Relaxed structures: Sc3Ca on amorphous Al2O3

The learned potential PET-MAD made the oxide and the electrode by melting and quenching. DFT then relaxed the atoms toward forces of 0.1 eV/Å.

A periodic stack of oxide and electrode (Al58Ca10O87Sc31), relaxed in r2SCAN:
186
Lattice="10.5 0 0 0 10.5 0 0 0 25.6004" pbc="T T T"
Al 8.838 8.484 0.11
O 9.424 10.224 0.091
O 6.988 8.348 0.183
Al 0.618 0.338 0.518
O 6.277 3.278 0.536
O 3.566 4.086 0.53
Al 2.796 5.801 0.493
O 4.109 1.149 0.736
O 9.08 4.096 0.711
Al 5.861 1.595 0.844
O 6.284 5.759 0.783
Al 2.943 2.471 1.013
Al 3.688 9.873 1.004
O 1.885 9.676 1.114
O 1.157 5.799 1.33
Al 5.745 7.428 1.417
Al 1.191 7.806 1.377
Al 7.412 4.511 1.455
O 9.852 7.945 1.53
O 4.007 6.734 1.631
Al 10.187 5.004 1.846
O 5.082 9.225 1.944
O 0.013 1.017 2.127
O 6.145 1.168 2.517
O 8.671 5.801 2.453
O 2.406 2.43 2.674
O 8.17 9.515 2.762
Al 8.525 7.697 2.88
O 6.671 7.43 2.958
Al 6.395 9.933 2.999
O 7.156 3.919 3.104
O 1.887 7.728 3.09
Al 0.692 2.322 3.221
O 0.15 4.016 3.203
Al 3.382 6.658 3.313
Al 9.425 0.213 3.37
O 3.182 5.02 3.675
Al 6.55 2.39 3.842
O 8.181 1.431 3.872
Al 3.196 3.371 4.018
Al 8.032 5.213 4.139
O 4.674 2.446 4.442
O 8.675 7.084 4.549
O 10.261 9.384 4.498
O 0.012 1.41 4.612
Al 1.077 8.154 4.623
O 4.381 7.336 4.655
Al 6.197 7.461 4.74
O 6.106 9.496 4.667
O 1.681 3.267 5.053
Al 0.545 4.726 5.067
O 6.613 5.642 5.154
O 9.245 4.585 5.291
O 0.967 6.512 5.352
Al 8.627 1.919 5.508
O 7.052 2.833 5.579
O 2.291 8.893 5.718
Al 0.974 1.912 6.101
Al 4.449 2.017 6.208
Al 3.674 7.87 6.185
Al 9.787 9.903 6.21
O 8.23 0.264 6.293
O 2.77 1.318 6.33
Al 8.566 7.208 6.302
O 6.971 7.976 6.387
Al 6.443 9.86 6.409
Al 6.41 4.338 6.495
O 9.783 2.498 6.754
O 4.684 3.673 6.79
O 0.607 0.293 6.985
O 5.536 0.864 7.009
O 0.64 4.658 7.006
O 9.675 8.38 6.975
Al 2.326 10.168 7.043
O 4.789 8.883 7.098
Al 9.334 4.255 7.205
O 3.14 6.539 7.23
Al 1.298 6.294 7.265
O 8.799 6.081 7.634
Sc 4.238 5.032 8.222
Sc 5.992 7.725 8.328
Ca 7.53 1.72 8.448
Sc 4.641 10.382 8.835
Sc 9.786 7.637 8.95
Sc 7.447 5.246 9.098
Ca 0.745 0.399 9.425
Sc 2.524 7.732 9.501
Ca 0.628 4.516 10.09
Sc 7.329 9.338 10.652
Sc 5.418 6.519 11.218
Ca 4.271 3.551 11.272
Sc 7.966 3.524 11.493
Sc 0.438 8.593 11.708
Sc 4.111 9.212 11.915
Sc 8.428 6.646 12.055
Sc 9.228 0.783 12.29
Sc 6.088 1.244 12.367
Ca 1.946 1.421 12.528
Sc 2.329 6.279 12.566
Sc 6.634 9.042 13.764
Ca 10.18 4.039 14.01
Sc 6.395 4.317 14.162
Sc 9.626 9.226 14.312
Sc 4.58 6.762 14.399
Sc 2.161 9.325 14.39
Sc 3.168 3.664 14.811
Sc 4.673 0.624 14.899
Sc 7.91 1.544 15.021
Sc 8.305 6.788 15.207
Al 0.347 1.194 15.292
Sc 1.047 6.714 15.62
Sc 3.818 8.539 16.682
Sc 7.227 9.493 16.891
Sc 10.33 9.24 17.143
Sc 6.097 6.643 17.215
Sc 3.293 5.526 17.276
Ca 2.522 0.838 17.418
Ca 5.475 2.818 17.446
Sc 0.958 3.644 17.351
Ca 8.622 4.583 17.774
O 8.669 9.564 18.463
O 3.385 9.54 18.567
Al 0.828 6.579 18.708
Al 5.209 9.609 18.826
Ca 8.535 1.34 18.874
O 10.22 3.019 18.907
O 1.854 5.045 18.918
O 7.063 5.855 18.91
O 4.506 4.861 18.99
O 0.565 9.623 19.044
O 6.625 3.046 19.5
O 9.68 6.976 19.66
Al 2.107 9.173 19.696
Al 9.564 8.839 19.943
Al 6.026 4.684 19.953
Al 3.118 4.506 20.076
O 1.896 7.469 20.071
Al 7.96 6.711 20.219
O 2.322 2.936 20.52
Al 0.441 2.98 20.528
O 5.346 9.333 20.575
O 7.927 8.364 20.847
O 7.34 0.771 20.852
Al 6.091 2.156 21.039
O 2.483 10.107 21.167
O 10.157 1.494 21.319
O 4.895 3.754 21.303
O 7.081 5.52 21.291
O 0.065 4.419 21.371
O 10.372 9.215 21.531
O 3.18 5.542 21.595
Al 6.935 9.644 21.609
O 4.641 1.171 21.708
Al 2.263 7.032 21.709
Al 3.27 2.256 21.891
Al 4.208 9.77 21.866
Al 0.945 0.124 22.14
Al 8.551 1.477 22.159
O 7.36 2.834 22.188
O 3.331 8.154 22.612
O 1.838 1.562 22.739
Al 7.286 4.513 22.721
O 0.802 6.827 22.719
Al 4.242 4.765 22.839
Al 10.476 5.247 22.84
O 5.73 9.452 22.974
O 8.164 10.429 23.017
Al 10.449 8.428 23.166
O 3.293 3.368 23.365
O 8.808 4.888 23.525
O 5.823 4.634 23.708
O 0.839 9.837 23.764
Al 1.752 2.744 24.012
O 9.086 2.081 24.076
O 0.615 4.094 24.14
O 9.282 7.784 24.231
Al 3.374 7.744 24.317
O 3.884 5.97 24.471
Al 8.351 0.602 24.625
Al 9.445 3.674 24.662
Al 6.006 9.421 24.698
O 4.306 9.026 25.128
O 6.669 0.52 25.275
Al 5.249 4.652 25.421
O 2.089 7.417 25.454
O 1.564 1.894 25.588

A periodic stack of oxide and electrode (Al58Ca10O87Sc31), relaxed in r2SCAN:
186
Lattice="10.5 0 0 0 10.5 0 0 0 26.4935" pbc="T T T"
O 4.56 5.133 0.117
O 5.208 2.193 0.18
O 0.287 7.162 0.194
Al 6.394 8.492 0.331
O 6.459 10.198 0.337
O 7.404 3.898 0.458
Al 5.703 3.874 0.643
O 0.928 1.453 0.717
O 8.146 8.056 0.719
Al 1.131 3.219 0.95
Al 3.021 5.083 1.014
Al 6.267 1.118 1.228
O 5.01 8.069 1.289
O 1.011 9.351 1.254
Al 8.485 3.337 1.679
O 2.759 3.456 1.742
O 7.928 1.584 1.907
O 10.226 3.748 1.897
Al 0.908 7.616 1.922
O 2.279 6.362 1.963
Al 1.276 0.365 2.124
O 5.37 3.887 2.441
Al 8.289 7.608 2.405
O 5.238 1.239 2.691
O 9.813 6.778 2.66
Al 3.883 2.604 2.833
O 6.803 6.752 2.849
O 2.805 0.81 2.851
Al 5.169 7.552 2.904
Al 8.604 0.434 3.078
O 8.178 4.386 3.087
O 10.396 0.517 3.242
Al 6.525 4.994 3.301
O 8.112 9.161 3.337
Al 9.887 5.067 3.422
Al 4.256 0.062 3.568
O 4.336 6.197 3.671
O 1.512 7.926 3.69
Al 2.491 6.317 3.797
O 1.11 5.126 4.048
O 4.83 8.923 4.036
O 3.304 3.061 4.499
O 8.453 0.996 4.748
O 6.401 5.234 5.017
Al 10.341 0.579 5.056
O 4.321 0.729 5.196
Al 0.862 8.587 5.172
Al 8.075 8.886 5.157
O 9.498 5.287 5.258
O 1.546 10.22 5.424
O 9.76 9.387 5.483
Al 4.642 5.761 5.554
O 2.833 6.209 5.582
Al 1.818 2.984 5.698
Al 4.476 2.5 5.828
Al 0.804 5.636 5.791
O 0.292 2.038 5.909
Al 7.891 5.692 5.929
Al 5.135 8.92 5.891
O 6.725 9.807 5.925
O 8.038 7.439 6.102
Al 7.369 1.006 6.164
Al 2.958 0.282 6.325
O 6.183 2.286 6.404
O 0.708 7.343 6.411
O 5.165 7.233 6.467
O 4.598 4.211 6.6
O 1.411 4.311 6.746
O 2.94 2.008 6.812
O 3.788 9.399 6.92
O 8.525 0.965 7.478
O 7.413 4.982 7.487
Ca 2.835 7.493 7.59
Al 10.072 1.872 7.736
Al 6.089 3.719 7.718
Ca 9.662 8.421 7.782
Ca 2.886 3.805 8.408
Ca 6.231 6.894 8.557
Ca 8.862 4.673 9.329
Ca 7.677 0.806 9.796
Ca 0.784 1.904 10.625
Sc 5.417 3.921 10.767
Sc 3.191 6.209 10.861
Sc 1.292 8.714 10.885
Sc 8.929 7.877 11.205
Sc 4.4 9.02 11.35
Sc 0.418 5.396 12.202
Sc 6.308 6.395 12.209
Sc 5.234 1.503 12.524
Sc 8.128 3.514 12.708
Sc 2.823 3.691 12.916
Sc 9.566 0.178 13.052
Sc 6.911 9.266 13.104
Sc 2.164 0.432 13.248
Sc 3.57 6.92 13.655
Sc 0.771 8.162 13.912
Sc 8.803 6.596 13.993
Sc 5.606 4.177 14.293
Sc 4.464 9.963 14.65
Sc 10.438 2.656 14.754
Sc 7.167 1.405 14.983
Sc 1.125 5.272 15.251
Sc 6.078 7.263 15.571
Sc 3.202 2.292 15.738
Sc 8.552 9.206 15.721
Sc 0.99 0.029 16.048
Sc 8.301 4.744 16.22
Sc 3.738 5.408 16.495
Sc 2.957 8.241 16.476
Sc 10.44 7.255 17.334
Sc 5.728 9.977 17.398
Ca 5.848 3.143 17.938
Ca 8.918 1.324 18.059
Sc 1.136 3.7 18.348
Al 2.382 6.676 18.876
Al 8.825 4.497 18.963
Ca 7.165 7.359 19.091
O 9.82 2.959 19.427
O 0.798 7.658 19.469
O 5.892 9.639 19.522
O 2.068 5.059 19.609
O 3.197 8.056 19.704
O 6.039 2.098 19.922
O 1.667 2.516 20.218
Al 9.847 6.78 20.248
Al 1.76 9.18 20.196
O 0.419 0.012 20.349
O 3.265 10.404 20.322
Al 6.641 0.544 20.413
O 8.387 0.567 20.404
Al 4.443 9.063 20.401
O 8.447 5.537 20.499
O 8.815 8.211 20.507
Al 0.078 1.871 20.626
Al 2.946 1.512 20.911
O 3.907 3.043 20.93
Al 9.394 9.764 20.99
Al 2.626 4.306 21.094
Al 5.651 3.26 21.247
O 5.715 5.068 21.209
O 7.423 3.255 21.85
O 3.131 6.046 21.779
O 0.119 6.42 21.823
Al 7.475 5.087 21.921
O 5.01 8.239 21.896
O 1.692 8.708 22.006
O 6.006 0.305 22.071
O 10.35 2.382 22.32
Al 4.926 6.356 22.264
Al 1.734 6.966 22.387
O 2.215 0.944 22.465
O 9.8 9.925 22.75
O 2.265 3.783 22.809
Al 8.784 2.886 22.911
O 6.786 6.467 22.859
O 5.268 2.966 23.103
Al 1.117 10.077 23.147
O 8.889 4.66 23.257
Al 5.469 9.458 23.319
Al 6.207 1.516 23.398
Al 9.947 6.032 23.427
Al 1.57 2.253 23.502
O 7.978 1.49 23.823
Al 3.832 3.813 23.76
O 4.453 5.506 23.922
O 7.24 9.175 23.893
O 1.114 6.289 24.003
Al 8.693 10.317 24.099
Al 7.34 7.415 24.176
O 5.146 0.503 24.364
O 4.457 8.415 24.42
O 0.708 1.058 24.464
O 9.053 7.171 24.526
O 1.49 9.16 24.669
O 3.1 2.547 24.787
Al 4.628 6.561 25.365
Al 3.069 8.864 25.393
Al 4.081 1.27 25.558
O 6.314 7.155 25.585
O 9.593 9.828 25.581
Al 1.423 6.282 25.704
Al 0.93 0.039 25.921
O 2.974 7.11 25.914
Al 9.482 8.12 26.031
O 3.018 10.485 26.127
O 1.63 4.661 26.389

A periodic stack of oxide and electrode (Al58Ca10O87Sc31), relaxed in r2SCAN:
186
Lattice="10.5 0 0 0 10.5 0 0 0 27.0521" pbc="T T T"
O 2.053 1.471 0.148
O 8.253 9.812 0.239
O 4.825 2.904 0.303
Al 1.834 8.377 0.254
Al 3.938 1.377 0.433
Al 9.591 5.39 0.603
O 5.911 7.65 0.629
Al 2.387 5.715 0.723
O 5.31 0.099 0.829
O 9.047 3.683 0.812
Al 6.398 3.336 0.915
Al 10.042 9.784 0.95
Al 4.676 8.943 0.952
O 7.384 1.885 1.105
O 8.382 6.431 1.133
Al 7.03 0.178 1.167
O 10.11 0.979 1.285
O 0.702 5.281 1.252
O 2.707 7.281 1.591
O 1.376 9.623 1.554
Al 1.45 1.064 1.843
Al 6.82 6.505 1.765
Al 9.116 2.278 1.948
O 5.991 4.857 1.909
O 3.278 1.508 2.29
O 2.87 4.72 2.325
O 9.698 8.746 2.288
O 0.62 2.701 2.699
O 4.327 9.045 2.708
Al 1.135 4.403 2.756
O 7.098 9.848 2.817
Al 4.499 4.892 2.982
Al 3.285 7.68 3.178
O 7.186 7.213 3.407
Al 8.331 8.603 3.351
Al 0.574 9.182 3.43
O 8.296 2.148 3.454
O 4.607 6.54 3.614
O 1.038 0.376 3.652
Al 3.903 2.121 3.835
Al 5.531 9.819 3.761
O 5.361 1.049 4.148
O 4.721 3.701 4.247
O 0.306 4.894 4.172
O 1.877 8.128 4.172
Al 0.796 1.945 4.381
Al 7.129 1.601 4.584
O 9.607 8.726 4.597
Al 5.972 7.044 4.746
O 2.428 2.656 4.801
O 5.578 8.715 5.116
O 2.678 5.869 5.544
O 7.689 0.286 5.638
O 10.156 1.937 5.632
O 6.833 2.908 5.719
Al 10.323 5.056 5.794
Al 1.848 7.348 5.824
Al 2.601 4.163 5.893
O 6.126 5.742 5.902
Al 5.533 4.069 6.093
Al 9.45 8.171 6.241
O 0.155 6.81 6.323
Al 9.19 0.769 6.446
O 7.857 7.578 6.538
O 8.8 4.815 6.649
O 1.024 4.101 6.798
O 3.987 3.853 6.939
Al 7.964 3.281 7.049
O 9.927 9.723 7.008
O 2.11 8.59 7.061
Ca 6.493 9.352 7.159
Al 7.346 6.018 7.407
O 8.619 1.831 7.766
O 1.31 1.107 7.913
O 6.6 4.128 7.852
Al 0.984 9.811 7.929
Al 0.894 2.847 8.186
Ca 0.391 5.891 8.659
Sc 3.737 4.327 9.015
Sc 3.099 8.297 8.955
Sc 2.162 0.969 9.897
Ca 9.056 1.322 9.937
Sc 6.804 4.004 9.92
Sc 5.696 7.115 10.115
Sc 5.027 0.001 10.683
Sc 0.41 8.711 10.764
Sc 0.907 3.806 10.994
Sc 8.512 6.347 11.005
Sc 2.895 6.218 11.346
Sc 7.613 9.212 11.645
Sc 3.749 2.961 12.021
Sc 2.719 9.171 12.332
Sc 6.014 5.173 12.453
Sc 6.798 1.652 12.618
Sc 0.964 1.134 12.681
Sc 8.778 3.929 12.894
Sc 0.274 6.33 13.106
Sc 5.24 8.284 13.23
Sc 9.779 9.489 13.567
Sc 4.056 0.766 14.313
Sc 1.351 3.427 14.335
Sc 7.861 7.118 14.29
Ca 3.617 5.687 14.688
Sc 9.184 1.721 15.033
Sc 6.189 3.147 15.04
Sc 1.653 8.235 14.991
Sc 6.99 10.139 15.049
Sc 1.336 0.463 15.968
Al 9.535 9.193 16.324
Sc 4.305 8.843 16.382
Ca 9.146 4.836 16.473
Ca 5.051 5.374 17.877
Ca 5.412 1.275 18.047
Ca 2.013 3.231 17.98
Ca 1.105 7.02 18.139
Sc 9.785 1.066 18.262
O 9.553 5.734 18.555
Ca 8.092 7.509 18.679
Sc 2.271 10.319 19.092
O 10.445 2.793 19.382
Al 10.243 4.577 19.649
O 1.448 5.077 19.641
O 1.337 8.632 19.654
O 4.204 5.016 19.899
O 9.288 0.624 20.336
Al 3.282 2.353 20.698
O 8.456 8.253 20.808
Al 9.669 2.249 20.924
Al 2.694 5.348 20.926
O 6.883 5.999 20.852
O 2.397 0.759 20.975
O 9.136 4.032 21.03
Al 5.331 5.187 21.218
Al 1.522 8.355 21.335
Al 9.146 9.732 21.433
O 3.176 8.811 21.748
Al 3.808 0.04 21.803
O 1.546 6.609 21.796
O 2.669 3.763 21.887
Al 7.837 4.804 21.892
Al 7.386 7.405 21.882
O 4.499 1.796 21.974
O 4.178 6.163 22.084
O 6.307 3.914 22.189
O 0.245 9.279 22.24
O 6.045 8.219 22.633
O 9.766 1.943 22.682
Al 4.279 7.804 22.727
O 7.96 10.13 22.711
O 8.165 6.178 22.998
Al 5.601 2.513 23.163
Al 1.072 6.086 23.41
O 4.543 10.146 23.365
Al 6.306 9.883 23.542
O 10.38 4.795 23.564
Al 2.905 3.723 23.665
Al 8.551 1.037 23.826
O 6.748 1.353 23.878
Al 10.462 3.075 23.916
Al 0.419 9.254 24.046
O 2.491 5.366 24.141
O 0.085 7.404 24.145
O 4.547 3.446 24.329
O 3.568 7.893 24.348
O 1.651 2.594 24.39
Al 9.148 6.306 24.501
O 1.829 10.111 24.666
O 9.465 10.144 24.685
O 9.143 2.474 24.995
Al 3.92 9.614 25.05
O 5.882 9.141 25.207
O 5.276 6.113 25.381
Al 3.368 6.397 25.354
O 8.045 7.532 25.37
Al 2.161 1.178 25.455
O 3.888 0.862 25.667
Al 6.273 7.51 25.825
Al 4.995 4.257 25.941
O 9.318 5.188 25.88
Al 8.911 8.973 25.91
Al 8.491 3.619 26.142
O 6.788 3.977 26.319
O 1.939 6.854 26.375
O 3.504 4.992 26.604
O 0.05 8.762 26.627
O 3.446 9.017 26.767
